Relaxed structures from a DFT study of one H2 molecule in hydrogenated amorphous silicon carbide (SiC:H) with 42% H (modelled as Si40C44H60)

They can include metastable forms, forms that only their symmetry keeps from distorting, and reference structures, such as a clean host or a free molecule. Many lattices were held, and may come from another functional. Learned potentials proposed many of the starting structures, and made any amorphous part.

A cell of the film with one added H2 (44 C, 62 H and 40 Si atoms), relaxed in r2SCAN+rVV10:
146
Lattice="11.4474 0.0899 0.2457 0.0923 10.924 -0.1013 0.2457 -0.1011 11.2469" pbc="T T T"
H 2.872 6.211 0.07
C 1.931 2.472 0.171
Si 3.069 0.962 0.258
H 6.286 9.391 0.364
H 2.823 9.486 0.409
C 2.165 10.363 0.43
C 3.382 5.357 0.529
H 5.395 0.543 0.961
H 7.349 2.736 1.037
C 9.484 5.039 0.996
Si 5.154 5.858 0.967
C 8.63 8.075 0.961
Si 10.488 8.66 0.985
C 10.595 2.05 1.053
H 10.49 5.436 1.195
H 4.865 7.278 1.231
H 11.302 7.486 1.406
Si 9.554 0.543 1.53
C 4.508 0.94 1.473
H 2.94 5.269 1.534
Si 0.757 2.492 1.692
H 5.408 3.66 1.776
H 4.772 1.909 1.901
H 9.03 4.846 1.982
Si 1.232 10.368 2.035
H 7.118 9.993 2.146
C 10.815 10.109 2.156
H 4.298 0.257 2.304
H 0.705 3.836 2.331
C 5.611 4.6 2.311
H 2.11 8.087 2.332
H 7.257 1.067 2.379
H 6.697 4.602 2.476
H 5.473 8.138 2.599
Si 7.74 8.752 2.642
C 8.258 1.135 2.817
H 6.468 6.717 2.767
C 1.327 1.158 2.881
H 8.486 2.203 2.922
C 2.175 9.005 2.933
H 3.231 9.308 2.924
H 2.384 1.351 3.111
C 6.286 7.708 3.186
H 10.768 7.907 3.539
H 8.624 6.188 3.613
H 3.362 5.086 3.707
H 0.804 1.235 3.837
H 4.443 2.001 3.943
Si 10.485 9.323 3.851
H 7.887 3.534 4.038
Si 4.722 4.518 3.955
H 1.925 8.752 3.96
H 10.602 4.387 4.112
H 0.817 6.858 4.082
C 8.677 9.389 4.186
Si 8.277 0.418 4.568
H 10.555 1.493 4.578
H 5.053 9.908 4.618
C 4.581 2.777 4.702
C 8.741 6.271 4.702
Si 5.562 7.37 4.889
C 0.417 6.527 5.04
H 4.149 7.848 4.957
C 7.709 3.512 5.119
Si 10.441 5.446 5.161
C 5.585 5.561 5.245
H 0.938 9.965 5.172
C 9.829 1.363 5.386
H 1.993 2.139 5.408
Si 8.425 7.968 5.458
C 11.36 9.679 5.534
Si 6.169 2.515 5.647
Si 7.406 5.275 5.572
H 1.192 5.954 5.551
H 2.686 5.143 5.718
C 6.742 0.722 5.766
Si 5.847 9.999 5.88
Si 3.206 2.72 6.041
Si 9.211 3.011 6.117
C 6.661 8.225 6.131
H 8.193 9.957 6.277
Si 11.35 8.015 6.449
C 3.064 4.509 6.522
Si 10.306 0.025 6.632
C 10.259 4.556 6.813
Si 4.822 4.982 6.884
C 9.573 7.738 6.968
C 8.739 10.396 7.099
H 0.85 2.753 7.302
C 5.76 3.371 7.324
H 4.298 8.892 7.337
H 2.452 4.656 7.411
C 4.819 9.852 7.419
Si 7.544 0.911 7.473
C 7.618 5.668 7.451
H 1.673 6.897 7.515
H 4.059 10.61 7.559
C 8.479 2.52 7.683
C 0.95 7.691 7.739
H 2.903 0.913 7.835
C 3.419 1.871 7.756
Si 9.368 6.042 7.779
Si 6.58 7.257 7.831
H 1.548 8.59 7.944
H 4.023 7.033 7.956
Si 7.31 3.944 8.143
Si 11.456 3.912 8.133
C 4.913 6.414 8.112
Si 8.882 8.97 8.204
H 0.405 0.629 8.253
H 2.768 2.546 8.339
H 0.85 4.957 8.32
C 10.816 0.397 8.39
Si 5.098 2.183 8.626
Si 9.691 1.836 8.896
C 6.462 0.795 9.008
Si 5.901 9.948 8.953
H 2.08 10.128 8.965
H 4.832 6.033 9.139
C 7.274 8.592 9.113
H 2.7 4.256 9.477
C 9.909 6.32 9.631
Si 11.565 7.388 9.637
Si 10.201 10.077 9.65
C 10.845 3.034 9.757
H 10.401 5.362 9.875
H 2.925 7.69 9.982
H 3.529 8.127 9.966
H 3.864 0.711 10.136
H 5.018 9.688 10.117
H 1.064 6.434 10.161
H 6.604 6.368 10.209
Si 1.3 10.26 10.226
Si 7.965 1.158 10.254
C 5.041 3.092 10.286
Si 6.788 3.945 10.368
Si 0.56 1.726 10.524
C 11.423 9.023 10.547
Si 3.319 3.755 10.733
H 5.239 2.287 11.005
C 6.906 5.708 11.035
Si 7.865 9.071 11.001
C 8.946 10.667 11.026
C 7.959 2.757 11.253
Si 8.766 6.27 11.319
Si 9.813 3.272 11.4

A cell of the film with one added H2 (44 C, 62 H and 40 Si atoms), relaxed in r2SCAN+rVV10:
146
Lattice="11.4474 0.0899 0.2457 0.0923 10.924 -0.1013 0.2457 -0.1011 11.2469" pbc="T T T"
C 1.935 2.467 0.191
Si 3.071 0.948 0.258
H 6.271 9.405 0.361
H 2.834 9.457 0.361
C 2.174 10.335 0.412
C 3.412 5.398 0.46
H 5.398 0.527 0.954
H 7.347 2.734 1.039
C 9.489 5.037 1.003
Si 5.173 5.867 0.951
C 8.613 8.079 0.956
Si 10.461 8.674 0.969
C 10.598 2.038 1.054
H 10.496 5.426 1.206
H 4.89 7.286 1.222
H 11.262 7.493 1.363
Si 9.553 0.538 1.53
C 4.513 0.924 1.468
H 2.936 5.393 1.45
Si 0.758 2.446 1.711
H 5.381 3.665 1.773
H 4.778 1.894 1.894
H 9.029 4.846 1.986
H 0.863 6.23 2.011
Si 1.24 10.325 2.02
H 7.109 9.995 2.151
C 10.813 10.099 2.153
H 4.306 0.242 2.301
C 5.6 4.606 2.303
H 2.171 8.056 2.327
H 7.258 1.067 2.379
H 0.686 3.742 2.416
H 1.072 5.626 2.393
H 6.687 4.59 2.465
H 5.469 8.133 2.602
Si 7.733 8.754 2.643
C 8.26 1.135 2.817
H 6.466 6.715 2.778
C 1.337 1.101 2.878
H 8.489 2.202 2.921
C 2.188 8.974 2.927
H 3.234 9.309 2.946
H 2.392 1.302 3.11
C 6.283 7.708 3.191
H 10.781 7.898 3.542
H 8.627 6.194 3.62
H 3.356 5.097 3.702
H 0.81 1.168 3.833
H 4.439 2.011 3.938
H 1.919 8.716 3.949
Si 10.487 9.315 3.851
H 7.886 3.543 4.039
Si 4.718 4.529 3.953
H 10.617 4.413 4.113
H 0.839 6.877 4.143
C 8.679 9.388 4.186
Si 8.278 0.422 4.567
H 10.557 1.504 4.579
H 5.061 9.91 4.607
C 4.578 2.787 4.698
C 8.742 6.277 4.71
Si 5.559 7.376 4.894
H 4.147 7.856 4.964
C 7.707 3.519 5.12
C 0.416 6.538 5.083
Si 10.444 5.459 5.173
C 5.58 5.568 5.25
H 0.939 9.962 5.173
C 9.829 1.37 5.385
H 1.989 2.152 5.4
Si 8.423 7.973 5.463
C 11.359 9.681 5.536
Si 6.166 2.523 5.645
Si 7.403 5.282 5.577
H 1.178 5.96 5.609
H 2.684 5.151 5.717
C 6.739 0.728 5.763
Si 5.846 10.005 5.875
Si 3.203 2.728 6.037
Si 9.208 3.016 6.12
C 6.658 8.23 6.134
H 8.191 9.964 6.271
C 3.06 4.517 6.521
Si 11.346 8.028 6.473
Si 10.305 0.031 6.63
C 10.253 4.559 6.82
Si 4.814 4.992 6.891
C 9.568 7.745 6.979
C 8.735 10.401 7.094
H 0.848 2.76 7.304
C 5.754 3.378 7.325
H 4.293 8.896 7.322
H 2.442 4.661 7.408
C 4.812 9.856 7.407
Si 7.539 0.913 7.473
C 7.612 5.674 7.458
H 1.671 6.907 7.52
H 4.05 10.613 7.547
C 3.416 1.874 7.75
C 8.474 2.523 7.685
H 2.9 0.916 7.825
Si 9.365 6.048 7.788
Si 6.572 7.265 7.836
C 0.956 7.704 7.755
H 4.008 7.042 8.014
H 1.559 8.598 7.964
Si 7.305 3.947 8.144
Si 11.453 3.917 8.138
C 4.906 6.422 8.133
Si 8.87 8.979 8.205
H 0.399 0.636 8.252
H 2.765 2.547 8.334
H 0.847 4.962 8.324
C 10.811 0.403 8.388
Si 5.095 2.184 8.624
Si 9.687 1.84 8.898
Si 5.884 9.948 8.949
C 6.455 0.793 9.007
H 2.078 10.122 8.958
C 7.263 8.599 9.113
H 4.857 6.021 9.155
H 2.688 4.213 9.471
C 9.918 6.323 9.639
Si 11.574 7.397 9.649
Si 10.189 10.085 9.645
C 10.845 3.035 9.763
H 10.411 5.364 9.879
H 3.857 0.714 10.131
H 4.986 9.671 10.098
H 6.625 6.364 10.202
H 1.082 6.461 10.181
Si 1.296 10.264 10.217
Si 7.961 1.158 10.255
C 5.044 3.086 10.288
Si 6.792 3.941 10.369
Si 0.566 1.729 10.527
C 11.41 9.038 10.54
Si 3.324 3.751 10.733
H 5.242 2.276 11
C 6.924 5.705 11.03
Si 7.85 9.076 10.998
C 8.938 10.667 11.027
H 3.196 6.142 11.179
C 7.961 2.755 11.257
Si 8.775 6.269 11.32
Si 9.816 3.268 11.408

A cell of the film with one added H2 (44 C, 62 H and 40 Si atoms), relaxed in r2SCAN+rVV10:
146
Lattice="11.4474 0.0899 0.2457 0.0923 10.924 -0.1013 0.2457 -0.1011 11.2469" pbc="T T T"
C 1.942 2.463 0.149
Si 3.079 0.951 0.254
H 6.286 9.384 0.364
H 2.824 9.467 0.395
C 2.17 10.351 0.421
C 3.388 5.391 0.483
H 5.391 0.521 0.984
C 10.594 2.033 1.018
H 7.366 2.738 1.037
C 9.498 5.033 0.989
Si 5.158 5.858 0.971
C 8.634 8.073 0.963
Si 10.492 8.661 0.982
H 10.504 5.429 1.183
H 4.872 7.277 1.243
H 11.309 7.488 1.403
Si 9.554 0.539 1.519
C 4.504 0.931 1.486
H 2.896 5.376 1.469
Si 0.744 2.497 1.647
H 5.376 3.656 1.788
H 4.774 1.9 1.907
H 9.05 4.837 1.976
Si 1.235 10.381 2.028
H 7.114 9.991 2.144
H 0.638 3.872 2.192
C 10.818 10.112 2.152
H 4.281 0.258 2.321
C 5.593 4.596 2.318
H 7.262 1.076 2.372
H 2.108 8.107 2.357
H 6.68 4.584 2.477
H 5.47 8.136 2.606
Si 7.737 8.752 2.643
C 8.263 1.139 2.811
H 6.464 6.715 2.775
C 1.32 1.187 2.859
H 8.496 2.206 2.917
C 2.183 9.034 2.944
H 3.24 9.331 2.921
H 2.374 1.388 3.098
C 6.285 7.707 3.193
H 10.758 7.909 3.535
H 8.598 6.194 3.615
H 3.365 5.118 3.721
H 0.791 1.254 3.814
Si 10.48 9.327 3.847
H 4.441 2.001 3.957
H 7.875 3.539 4.041
Si 4.713 4.524 3.971
H 1.941 8.796 3.976
H 1.474 4.115 4.103
H 10.533 4.414 4.078
H 0.81 6.869 4.077
C 8.673 9.394 4.186
H 1.233 3.57 4.547
Si 8.274 0.423 4.564
H 10.55 1.496 4.575
H 5.052 9.912 4.617
C 4.572 2.779 4.716
C 8.72 6.283 4.704
Si 5.556 7.373 4.897
C 0.402 6.533 5.031
H 4.144 7.854 4.959
C 7.701 3.518 5.122
Si 10.417 5.458 5.146
H 0.931 9.972 5.171
C 5.573 5.565 5.263
C 9.825 1.368 5.384
H 2.054 1.979 5.502
H 1.174 5.959 5.545
Si 8.415 7.977 5.46
C 11.354 9.684 5.529
Si 7.396 5.28 5.581
Si 6.166 2.52 5.656
C 6.739 0.726 5.767
H 2.662 5.101 5.755
Si 5.844 10.004 5.881
Si 3.227 2.678 6.087
Si 9.205 3.016 6.115
C 6.654 8.23 6.137
H 8.187 9.962 6.276
Si 11.343 8.02 6.444
Si 10.301 0.027 6.627
C 3.06 4.473 6.552
C 10.253 4.56 6.799
Si 4.812 4.979 6.905
C 9.568 7.742 6.966
C 8.735 10.397 7.097
H 0.849 2.759 7.277
C 5.762 3.371 7.34
H 4.302 8.891 7.334
C 4.817 9.853 7.418
Si 7.541 0.912 7.476
H 2.461 4.62 7.45
C 7.614 5.673 7.458
H 1.665 6.889 7.499
H 4.053 10.607 7.559
C 8.478 2.521 7.684
C 0.951 7.689 7.728
C 3.444 1.857 7.805
Si 9.367 6.046 7.777
Si 6.574 7.26 7.838
H 2.924 0.904 7.897
H 1.558 8.582 7.929
H 4.009 7.037 8.013
Si 11.456 3.916 8.114
C 4.905 6.416 8.139
H 0.407 0.622 8.241
Si 7.313 3.947 8.15
Si 8.878 8.972 8.202
H 0.846 4.962 8.302
C 10.816 0.393 8.384
H 2.794 2.545 8.374
Si 5.116 2.18 8.653
Si 9.694 1.834 8.891
C 6.467 0.789 9.017
Si 5.895 9.943 8.957
H 2.099 10.096 8.962
C 7.273 8.591 9.114
H 4.853 6.025 9.164
H 2.715 4.241 9.461
C 9.919 6.319 9.629
Si 11.577 7.389 9.632
Si 10.199 10.075 9.646
C 10.854 3.035 9.739
H 10.41 5.36 9.869
H 3.895 0.695 10.144
H 5.002 9.661 10.109
H 1.091 6.449 10.152
H 6.614 6.369 10.22
Si 1.308 10.252 10.213
Si 7.971 1.155 10.255
C 5.055 3.094 10.305
Si 6.798 3.948 10.377
Si 0.57 1.717 10.495
C 11.423 9.024 10.541
Si 3.328 3.756 10.725
H 5.249 2.296 11.033
C 6.917 5.709 11.046
Si 7.865 9.066 11
C 8.945 10.661 11.025
H 3.18 6.139 11.201
C 7.968 2.757 11.251
Si 8.777 6.268 11.321
Si 9.821 3.267 11.384

A cell of the film with one added H2 (44 C, 62 H and 40 Si atoms), relaxed in r2SCAN+rVV10:
146
Lattice="11.5108 0.0147 0.3365 0.017 11.3964 0.351 0.337 0.3487 11.2962" pbc="T T T"
C 2.856 0.785 0.291
H 0.659 6.469 0.286
H 7.396 1.228 0.376
Si 1.089 1.459 0.452
H 10.183 3.81 0.456
H 6.608 8.047 0.54
C 4.12 3.747 0.583
H 8.913 6.179 0.622
H 3.181 4.304 0.669
C 8.004 0.481 0.936
C 11.125 0.32 1.019
Si 10.329 8.067 0.979
H 5.335 10.141 1.112
Si 9.579 1.471 1.247
H 6.915 5.337 1.435
C 9.419 6.557 1.52
H 4.517 3.575 1.588
Si 1.667 8.916 1.713
H 10.172 5.797 1.78
C 1.025 2.52 2.006
H 1.761 3.336 2.039
C 5.236 10.503 2.143
H 1.896 5.706 2.219
Si 6.712 0.148 2.302
H 4.693 6.686 2.286
Si 3.56 11.429 2.262
H 6.678 8.434 2.39
H 6.194 1.54 2.514
H 11.55 2.996 2.475
H 7.753 4.248 2.525
C 7.157 5.172 2.494
C 11.217 8.9 2.45
H 9.615 1.981 2.65
Si 2.301 7.048 2.717
H 8.262 8.979 2.791
C 2.747 9.868 2.934
Si 11.009 10.68 2.881
H 6.219 4.982 3.01
Si 8.274 6.628 2.953
H 3.754 2.263 3.095
C 4.17 7.194 3.112
C 7.457 8.305 3.148
Si 4.414 9.111 3.218
C 3.336 1.267 3.286
H 9.629 10.857 3.382
Si 1.486 1.468 3.554
H 11.389 4.958 3.829
C 0.629 11.168 4.031
H 3.827 0.876 4.186
C 1.222 7.726 4.198
Si 10.864 8.089 4.222
H 4.105 4.794 4.309
H 1.874 5.072 4.311
C 7.284 11.002 4.375
C 9.37 6.64 4.474
Si 1.795 9.692 4.504
H 8.319 11.312 4.517
H 0.613 3.419 4.648
H 6.66 0.221 4.705
Si 4.503 6.187 4.701
Si 6.912 9.196 4.738
H 8.536 3.708 4.77
H 6.46 4.8 4.921
H 9.998 2.757 5.034
Si 10.447 5.239 4.953
C 5.064 9.253 4.957
H 9.777 0.429 5.092
C 1.22 2.611 5.066
H 5.786 2.595 5.171
H 2.211 3.07 5.206
Si 1.587 6.208 5.212
C 9.478 3.672 5.334
C 6.264 5.772 5.383
H 4.793 8.289 5.416
H 4.506 0.338 5.825
H 6.21 2.428 5.763
Si 7.969 6.576 5.827
C 10.583 9.16 5.789
Si 11 11.038 5.776
C 3.189 6.603 6.08
C 7.559 8.317 6.293
H 5.956 5.488 6.403
C 11.477 5.923 6.419
C 2.512 9.81 6.404
Si 4.392 10.264 6.368
H 8.256 11.476 6.54
Si 0.587 2.131 6.785
H 3.418 5.865 6.866
Si 9.066 9.149 6.914
Si 11.389 7.784 7.005
Si 2.32 8.039 7.023
C 11.541 0.345 7.074
Si 9.168 3.776 7.165
C 8.425 5.528 7.404
C 8.471 10.9 7.443
H 5.386 7.141 7.537
H 8.128 2.816 7.642
Si 0.26 4.915 7.628
H 1.715 4.607 7.743
H 7.416 5.235 7.751
Si 6.377 8.222 7.75
H 3.79 0.417 7.928
C 5.491 9.856 7.881
Si 1.53 10.781 7.865
H 6.381 1.045 7.963
C 10.802 3.34 8.021
C 10.001 8.075 8.245
H 4.474 3.048 8.425
Si 6.882 11.036 8.443
Si 9.977 11.395 8.431
C 2.847 0.315 8.481
Si 2.177 2.071 8.584
Si 8.871 6.716 8.791
C 2.722 7.787 8.832
H 4.855 9.827 8.777
H 2.564 6.715 9.019
H 3.79 7.969 9.007
C 3.644 3.109 9.143
H 3.368 4.168 9.238
H 11.494 5.773 9.152
C 7.321 7.646 9.302
C 0.651 10.055 9.42
Si 10.415 9.429 9.457
C 9.934 0.882 9.688
Si 10.683 2.607 9.781
H 6.635 6.926 9.78
C 0.918 2.034 9.933
H 9.35 5.947 9.974
Si 1.695 8.697 10.108
C 7.246 10.652 10.218
H 11.493 6.986 10.501
H 4.801 10.993 10.456
Si 3.356 11.192 10.607
H 5.635 1.953 10.694
Si 7.707 8.893 10.658
H 6.393 11.027 10.784
Si 11.6 11.701 10.783
Si 4.266 2.536 10.857
C 0.51 7.557 10.93
C 9.502 9.396 11.121
Si 8.798 11.221 11.065
H 8.9 3.664 11.231
C 9.939 3.322 11.345
H 5.17 4.742 11.349
C 2.772 9.558 11.32
H 3.704 8.985 11.488

A cell of the film with one added H2 (44 C, 62 H and 40 Si atoms), relaxed in r2SCAN+rVV10:
146
Lattice="11.5108 0.0147 0.3365 0.017 11.3964 0.351 0.337 0.3487 11.2962" pbc="T T T"
C 2.857 0.779 0.289
H 0.667 6.464 0.277
H 7.408 1.232 0.367
Si 1.093 1.453 0.449
H 10.234 3.794 0.464
H 6.62 8.042 0.531
C 4.068 3.753 0.592
H 8.917 6.181 0.61
H 3.112 4.285 0.656
C 8.013 0.483 0.927
C 11.132 0.312 1.014
Si 10.34 8.064 0.972
H 5.343 10.14 1.105
Si 9.591 1.466 1.245
H 6.909 5.354 1.429
C 9.426 6.556 1.508
H 4.441 3.589 1.607
Si 1.678 8.911 1.707
H 10.175 5.792 1.766
C 1.027 2.513 2.005
H 1.758 3.333 2.038
C 5.245 10.502 2.136
H 1.905 5.702 2.217
Si 6.719 0.151 2.292
H 4.704 6.683 2.28
Si 3.567 11.425 2.257
H 6.676 8.422 2.388
C 11.228 8.894 2.443
H 6.2 1.542 2.501
H 11.55 2.983 2.476
H 7.762 4.254 2.495
C 7.163 5.176 2.483
H 9.623 1.969 2.65
Si 2.312 7.044 2.713
H 8.26 8.983 2.768
Si 8.284 6.63 2.944
C 2.757 9.864 2.928
Si 11.018 10.673 2.876
H 6.232 4.977 3.008
H 3.764 2.256 3.097
C 4.182 7.191 3.107
C 7.464 8.306 3.138
Si 4.424 9.11 3.212
C 3.343 1.261 3.282
H 9.638 10.845 3.377
Si 1.494 1.463 3.55
H 11.405 4.961 3.819
C 0.638 11.163 4.025
H 3.832 0.868 4.181
C 1.234 7.723 4.193
Si 10.875 8.085 4.215
H 4.112 4.791 4.302
H 1.888 5.069 4.307
C 7.293 11.007 4.367
C 9.383 6.638 4.462
Si 1.806 9.688 4.498
H 8.33 11.315 4.506
H 0.617 3.411 4.644
H 6.673 0.23 4.699
Si 4.513 6.181 4.694
Si 6.923 9.198 4.73
H 8.553 3.708 4.757
H 6.464 4.777 4.933
Si 10.461 5.239 4.942
H 10.014 2.755 5.02
C 5.075 9.254 4.95
H 9.787 0.425 5.086
C 1.228 2.606 5.062
H 2.218 3.069 5.198
Si 1.599 6.206 5.207
C 9.495 3.67 5.32
C 6.275 5.76 5.38
H 4.805 8.288 5.409
H 4.529 0.342 5.819
Si 7.983 6.572 5.815
C 10.594 9.156 5.782
Si 11.01 11.034 5.77
C 3.201 6.601 6.075
C 7.57 8.312 6.284
H 5.967 5.503 6.407
C 11.489 5.921 6.412
C 2.524 9.811 6.398
Si 4.405 10.265 6.362
H 8.269 11.47 6.533
Si 0.598 2.127 6.781
H 3.429 5.864 6.862
Si 9.077 9.145 6.907
Si 11.401 7.783 6.999
Si 2.332 8.039 7.016
C 11.551 0.341 7.068
Si 9.183 3.774 7.151
C 8.442 5.526 7.387
C 8.482 10.894 7.436
H 5.395 7.141 7.532
H 8.141 2.809 7.614
Si 0.275 4.91 7.618
H 1.729 4.595 7.722
H 7.433 5.235 7.732
Si 6.388 8.22 7.742
H 3.801 0.412 7.924
C 5.503 9.855 7.874
Si 1.54 10.778 7.86
H 6.394 1.046 7.955
C 10.812 3.338 8.016
C 10.012 8.073 8.239
H 4.492 3.03 8.428
Si 6.894 11.035 8.434
Si 9.987 11.393 8.424
C 2.857 0.31 8.477
Si 2.188 2.067 8.581
Si 8.883 6.711 8.78
C 2.734 7.787 8.825
H 4.867 9.825 8.77
H 2.578 6.713 9.012
H 3.801 7.971 9
C 3.658 3.1 9.141
H 11.524 5.771 9.144
H 3.39 4.162 9.227
C 7.333 7.643 9.293
C 0.66 10.052 9.415
Si 10.425 9.427 9.451
H 6.981 3.764 9.618
C 9.943 0.882 9.681
Si 10.694 2.606 9.778
H 6.642 6.927 9.769
C 0.928 2.029 9.929
H 7.021 4.376 10.042
H 9.364 5.939 9.96
Si 1.705 8.694 10.101
C 7.256 10.649 10.21
H 11.501 6.984 10.493
H 4.811 10.999 10.455
Si 7.719 8.89 10.649
Si 3.364 11.189 10.604
H 5.631 1.953 10.731
H 6.401 11.021 10.776
Si 11.608 11.698 10.777
Si 4.261 2.537 10.865
C 0.52 7.553 10.922
C 9.513 9.395 11.115
Si 8.806 11.22 11.059
H 8.938 3.681 11.252
C 2.783 9.553 11.314
C 9.969 3.321 11.351
H 5.11 4.768 11.378
H 3.715 8.979 11.48

A cell of the film with one added H2 (44 C, 62 H and 40 Si atoms), relaxed in r2SCAN+rVV10:
146
Lattice="11.5108 0.0147 0.3365 0.017 11.3964 0.351 0.337 0.3487 11.2962" pbc="T T T"
C 2.862 0.776 0.284
H 0.664 6.469 0.273
H 7.402 1.228 0.369
Si 1.097 1.456 0.442
H 10.191 3.809 0.448
H 6.624 8.047 0.532
C 4.249 3.659 0.618
H 8.91 6.184 0.615
H 3.343 4.255 0.774
C 8.01 0.481 0.927
C 11.131 0.319 1.01
Si 10.334 8.067 0.97
H 5.341 10.136 1.106
Si 9.586 1.471 1.239
H 6.887 5.375 1.438
C 9.421 6.56 1.511
H 4.678 3.413 1.594
Si 1.669 8.913 1.707
H 10.172 5.798 1.768
C 1.037 2.52 1.995
H 1.777 3.332 2.025
C 5.243 10.499 2.136
H 1.909 5.702 2.21
Si 6.718 0.147 2.294
H 4.703 6.676 2.301
Si 3.566 11.424 2.254
H 6.667 8.417 2.392
C 11.221 8.899 2.443
H 6.2 1.537 2.506
H 11.564 3.001 2.462
H 7.757 4.263 2.478
C 7.156 5.183 2.486
H 9.623 1.981 2.641
Si 2.311 7.045 2.709
H 8.249 8.987 2.765
Si 8.28 6.632 2.948
C 2.754 9.865 2.926
Si 11.014 10.679 2.872
H 6.232 4.976 3.02
H 3.763 2.255 3.097
C 4.177 7.192 3.118
C 7.458 8.308 3.14
Si 4.42 9.11 3.215
C 3.341 1.26 3.28
H 9.633 10.855 3.371
Si 1.492 1.468 3.544
H 11.395 4.959 3.819
C 0.634 11.168 4.021
H 3.828 0.865 4.179
C 1.227 7.725 4.189
Si 10.869 8.089 4.213
H 4.105 4.793 4.309
H 1.881 5.072 4.305
C 7.291 11.006 4.369
C 9.376 6.639 4.467
Si 1.801 9.693 4.495
H 8.329 11.311 4.506
H 0.611 3.414 4.637
H 6.673 0.231 4.7
Si 4.505 6.183 4.704
Si 6.918 9.199 4.733
H 8.544 3.709 4.762
H 6.456 4.777 4.941
Si 10.454 5.239 4.945
H 10.004 2.756 5.025
C 5.071 9.257 4.952
H 9.782 0.431 5.083
C 1.225 2.611 5.056
H 2.213 3.076 5.19
Si 1.593 6.208 5.204
C 9.485 3.672 5.326
C 6.267 5.76 5.388
H 4.8 8.292 5.412
H 4.525 0.344 5.82
Si 7.975 6.572 5.821
C 10.589 9.162 5.778
Si 11.006 11.04 5.766
C 3.191 6.604 6.078
C 7.564 8.313 6.287
H 5.961 5.502 6.416
C 11.483 5.924 6.41
C 2.518 9.816 6.395
Si 4.4 10.268 6.363
H 8.264 11.473 6.531
Si 0.595 2.133 6.776
H 3.415 5.869 6.868
Si 9.072 9.148 6.905
Si 11.397 7.787 6.993
Si 2.32 8.045 7.01
C 11.547 0.347 7.064
Si 9.176 3.774 7.158
C 8.436 5.527 7.398
C 8.477 10.897 7.434
H 5.391 7.141 7.542
H 8.137 2.816 7.635
Si 0.27 4.915 7.617
H 1.724 4.602 7.723
H 7.428 5.236 7.75
Si 6.384 8.221 7.746
H 3.8 0.418 7.921
H 6.387 1.046 7.947
C 5.498 9.855 7.875
Si 1.536 10.785 7.856
C 10.811 3.341 8.013
C 10.012 8.078 8.235
H 4.465 3.118 8.439
Si 6.889 11.038 8.432
Si 9.982 11.397 8.421
C 2.855 0.319 8.473
Si 2.185 2.075 8.578
Si 8.887 6.717 8.782
C 2.725 7.799 8.817
H 4.865 9.83 8.772
H 2.587 6.723 9.004
H 3.791 7.997 8.979
H 11.515 5.774 9.143
C 3.635 3.126 9.16
H 3.325 4.172 9.293
C 7.337 7.646 9.292
Si 10.423 9.432 9.446
C 0.656 10.058 9.409
C 9.94 0.883 9.678
Si 10.69 2.607 9.772
H 6.654 6.922 9.764
C 0.924 2.031 9.924
H 9.367 5.95 9.965
Si 1.696 8.699 10.098
C 7.251 10.651 10.208
H 11.491 6.984 10.492
H 4.799 10.969 10.451
H 5.632 1.879 10.618
Si 7.718 8.894 10.646
Si 3.356 11.187 10.599
Si 4.291 2.503 10.844
H 6.396 11.023 10.773
Si 11.605 11.701 10.774
C 0.512 7.556 10.917
H 4.424 6.844 10.981
C 9.511 9.399 11.11
Si 8.803 11.223 11.056
H 8.908 3.665 11.222
C 9.946 3.322 11.336
H 4.982 7.177 11.346
C 2.761 9.563 11.315
H 5.311 4.642 11.39
H 3.694 9 11.488
